Relaxed structures: C2/c NdNbO4(22-1) on R-3m YOF(0001)

1 cell of NdNbO4(22-1) on 4 of YOF(0001), with [1-10] along [10-10]; the film is strained by −0.9% and −4.0% in the plane and +4.5% along its normal. The learned potential PET-MAD placed the film on the substrate, for up to three pairs of terminations. DFT then relaxed up to 6 Å on each side of the interface, with the rest of the substrate held and the rest of the film rigid, and the same atoms of each slab alone.

The interface (24 F, 12 Nb, 12 Nd, 72 O and 24 Y atoms), relaxed in r2SCAN+rVV10:
144
Lattice="0 6.5576 0 -7.5721 0 0 0 0 51.2" pbc="T T F"
F -5.676 1.097 6.705
F -1.891 1.097 6.705
F -7.569 4.375 6.705
F -3.784 4.375 6.705
Y -3.786 2.186 7.767
Y 0 2.186 7.767
Y -5.679 5.464 7.767
Y -1.893 5.464 7.767
O -7.571 0 8.338
O -3.784 0 8.338
O -5.678 3.279 8.338
O -1.891 3.279 8.338
O -3.786 2.186 10.023
O 0.001 2.186 10.023
O -5.678 5.465 10.023
O -1.893 5.465 10.023
Y -3.787 0.001 10.586
Y -0.001 0.001 10.586
Y -5.68 3.279 10.586
Y -1.894 3.279 10.586
F -5.679 1.093 11.645
F -1.893 1.093 11.645
F -3.786 4.372 11.645
F 0 4.372 11.645
F -3.786 0 13.002
F 0 0 13.002
F -5.679 3.279 13.002
F -1.893 3.279 13.002
Y -5.679 1.093 14.048
Y -1.893 1.093 14.048
Y -3.786 4.372 14.048
Y 0 4.372 14.048
O -3.786 2.186 14.604
O 0 2.186 14.604
O -5.679 5.465 14.604
O -1.893 5.465 14.604
O -5.679 1.093 16.321
O -1.893 1.093 16.321
O -3.786 4.372 16.321
O 0 4.372 16.321
Y -3.786 2.186 16.876
Y 0 2.186 16.876
Y -5.679 5.465 16.876
Y -1.893 5.465 16.876
F -3.786 0 17.923
F 0 0 17.923
F -5.679 3.279 17.923
F -1.893 3.279 17.923
F -3.782 2.174 19.278
F -0.004 2.17 19.285
F -5.69 5.488 19.293
F -1.879 5.473 19.292
Y -5.667 3.29 20.341
Y -1.901 3.292 20.318
Y -7.554 6.549 20.334
Y -3.807 6.549 20.345
O -5.669 1.135 20.915
O -1.906 1.088 20.899
O -7.564 4.339 20.894
O -3.788 4.374 20.852
O -1.919 3.316 22.594
O -7.528 6.511 22.552
O -3.837 6.513 22.639
O -5.644 3.341 22.683
Y -1.882 1.084 23.096
Y -5.695 1.138 23.2
Y -0.017 4.349 23.18
Y -3.75 4.367 23.22
F -0.078 2.116 23.968
F -3.666 2.056 24.214
F -1.766 5.59 24.202
F -5.947 5.64 24.499
O -3.851 4.494 25.49
O -5.866 1.562 25.672
O -0.133 3.912 25.772
O -1.562 1.31 26.049
Nb -7.473 2.181 26.432
Nb -5.436 5.488 26.504
Nd -3.772 2.348 26.61
Nd -1.809 5.525 26.587
O -4.064 6.552 27.127
O -7.083 6.185 27.183
O -5.357 3.941 27.48
O -2.129 3.564 27.862
O -7.215 2.194 28.284
O -2.132 6.115 28.949
O -3.977 1.944 29.05
O -5.353 5.923 29.529
Nb -3.723 0.235 29.746
Nd -7.53 0.297 29.721
Nb -1.913 3.645 29.721
Nd -5.673 3.552 29.765
O -0.284 4.506 30.051
O -1.537 1.993 30.483
O -3.473 4.295 30.537
O -5.958 1.608 31.068
O -3.437 0.304 31.582
O -6 4.083 32.128
O -0.323 6.484 32.166
O -1.63 4.04 32.571
Nd -1.916 1.636 32.884
Nb -5.773 1.76 32.909
Nb -7.561 4.81 32.919
Nd -3.843 4.933 32.942
O -4.131 2.529 33.255
O -5.425 0.09 33.664
O -7.336 2.484 33.7
O -2.316 6.263 34.243
O -7.366 4.959 34.757
O -2.357 2.18 35.303
O -4.253 4.581 35.341
O -5.56 2.138 35.746
Nb -3.918 2.908 36.093
Nd -0.201 3.031 36.117
Nd -5.846 6.291 36.059
Nb -2.131 6.415 36.084
O -0.489 0.626 36.43
O -1.783 4.745 36.839
O -3.694 0.581 36.874
O -6.246 4.361 37.418
O -3.724 3.057 37.932
O -6.264 0.37 38.549
O -0.428 2.72 38.625
O -1.797 0.187 38.954
Nb -6.019 4.416 39.274
Nd -2.149 4.361 39.297
Nb -0.205 1.044 39.411
Nd -4.037 1.08 39.359
O -4.397 5.261 39.59
O -5.639 2.787 40.125
O -7.537 5.12 40.146
O -2.361 2.355 40.663
O -7.474 1.093 41.267
O -4.464 0.67 41.747
O -2.396 4.998 41.731
O -5.752 4.725 42.22
Nd -5.847 2.443 42.504
Nb -2.138 2.465 42.53
Nd -0.391 5.657 42.526
Nb -4.086 5.573 42.61
O -0.534 3.328 43.054
O -1.907 0.803 43.24
O -3.705 3.232 43.206
O -4.273 6.005 44.289

The strained slab of C2/c NdNbO4(22-1) alone (12 Nb, 12 Nd and 48 O atoms), relaxed in r2SCAN+rVV10:
72
Lattice="0 6.5576 0 -7.5721 0 0 0 0 33.6" pbc="T T F"
O -5.509 5.287 7.103
O -5.915 1.455 8.19
O -0.214 3.86 8.191
O -1.56 1.327 8.352
Nb -5.595 5.624 8.794
Nb -7.503 2.184 8.861
Nd -1.675 5.562 8.932
Nd -3.787 2.147 8.958
O -3.885 6.423 9.184
O -5.192 3.942 9.613
O -7.259 6.275 9.67
O -2.208 3.568 10.147
O -7.289 2.304 10.73
O -2.103 6.104 11.241
O -4.033 1.847 11.266
O -5.337 5.918 11.733
Nd -5.64 3.569 11.975
Nb -1.874 3.65 11.992
Nb -3.696 0.178 12.051
Nd -7.519 0.318 12.057
O -0.262 4.512 12.37
O -1.609 1.984 12.772
O -3.446 4.325 12.792
O -5.944 1.611 13.363
O -3.422 0.308 13.877
O -5.985 4.086 14.423
O -0.308 6.487 14.461
O -1.615 4.043 14.866
Nd -1.901 1.64 15.179
Nb -5.758 1.763 15.204
Nb -7.546 4.814 15.213
Nd -3.829 4.937 15.237
O -4.116 2.532 15.55
O -5.41 0.094 15.959
O -7.322 2.487 15.994
O -2.302 6.266 16.538
O -7.352 4.963 17.052
O -2.343 2.183 17.598
O -4.238 4.585 17.636
O -5.545 2.141 18.041
Nb -3.904 2.911 18.388
Nd -0.187 3.034 18.412
Nd -5.831 6.295 18.354
Nb -2.116 6.418 18.379
O -0.474 0.629 18.725
O -1.768 4.749 19.134
O -3.679 0.584 19.169
O -6.232 4.364 19.713
O -3.71 3.06 20.227
O -6.25 0.373 20.844
O -0.414 2.723 20.92
O -1.782 0.191 21.249
Nb -6.005 4.419 21.569
Nd -2.135 4.364 21.592
Nb -0.19 1.048 21.706
Nd -4.023 1.084 21.654
O -4.383 5.265 21.885
O -5.624 2.79 22.42
O -7.523 5.123 22.441
O -2.346 2.358 22.958
O -7.46 1.097 23.562
O -4.449 0.673 24.042
O -2.381 5.001 24.026
O -5.738 4.728 24.515
Nd -5.832 2.447 24.799
Nb -2.124 2.468 24.825
Nd -0.376 5.66 24.821
Nb -4.072 5.576 24.905
O -0.52 3.331 25.349
O -1.892 0.807 25.535
O -3.691 3.235 25.501
O -4.258 6.008 26.584
